Relaxed surfaces of TiGeTe (P4/nmm)

Miller indices refer to the conventional cell with roughly a = 3.7 Å, c = 8.6 Å. A slab's termination, or an adsorbate's site, needn't be the most stable one. Unless it was free, the lattice is the bulk crystal's, which may come from another functional.

A (001) slab (2 Ge, 2 Te and 2 Ti atoms), relaxed in RPBE:
6
Lattice="3.6332 0 0 0 3.6332 0 0 0 21.3787" pbc="T T F"
Te 2.725 2.725 7.301
Ti 0.908 0.908 8.614
Ge 2.725 0.908 10.689
Ge 0.908 2.725 10.689
Ti 2.725 2.725 12.765
Te 0.908 0.908 14.078

A (001) slab with Cl added as an adsorbate (1 Cl, 8 Ge, 8 Te and 8 Ti atoms), relaxed in RPBE with the first 16 atoms held:
25
Lattice="7.2664 0 0 0 7.2664 0 0 0 21.3787" pbc="T T F"
Te 2.725 2.725 6.051
Te 6.358 2.725 6.051
Te 2.725 6.358 6.051
Te 6.358 6.358 6.051
Ti 0.908 0.908 7.364
Ti 4.542 0.908 7.364
Ti 0.908 4.542 7.364
Ti 4.542 4.542 7.364
Ge 2.725 0.908 9.439
Ge 6.358 0.908 9.439
Ge 0.908 2.725 9.439
Ge 4.542 2.725 9.439
Ge 2.725 4.542 9.439
Ge 6.358 4.542 9.439
Ge 0.908 6.358 9.439
Ge 4.542 6.358 9.439
Ti 6.358 2.725 11.532
Ti 2.725 6.358 11.532
Ti 6.358 6.358 11.456
Ti 2.725 2.725 11.661
Te 0.855 0.855 12.778
Te 4.595 0.855 12.778
Te 0.855 4.595 12.778
Te 4.595 4.595 12.778
Cl 2.725 2.725 14.439

A (001) slab with Cl added as an adsorbate (1 Cl, 8 Ge, 8 Te and 8 Ti atoms), relaxed in RPBE with the first 16 atoms held:
25
Lattice="7.2664 0 0 0 7.2664 0 0 0 21.3787" pbc="T T F"
Te 2.725 2.725 6.051
Te 6.358 2.725 6.051
Te 2.725 6.358 6.051
Te 6.358 6.358 6.051
Ti 0.908 0.908 7.364
Ti 4.542 0.908 7.364
Ti 0.908 4.542 7.364
Ti 4.542 4.542 7.364
Ge 2.725 0.908 9.439
Ge 6.358 0.908 9.439
Ge 0.908 2.725 9.439
Ge 4.542 2.725 9.439
Ge 2.725 4.542 9.439
Ge 6.358 4.542 9.439
Ge 0.908 6.358 9.439
Ge 4.542 6.358 9.439
Ti 2.763 2.763 11.506
Ti 6.32 2.763 11.506
Ti 2.763 6.32 11.506
Ti 6.32 6.32 11.506
Te 0.908 0.908 12.565
Te 4.542 4.542 12.843
Te 4.542 0.908 12.851
Te 0.908 4.542 12.851
Cl 0.908 0.908 15.074
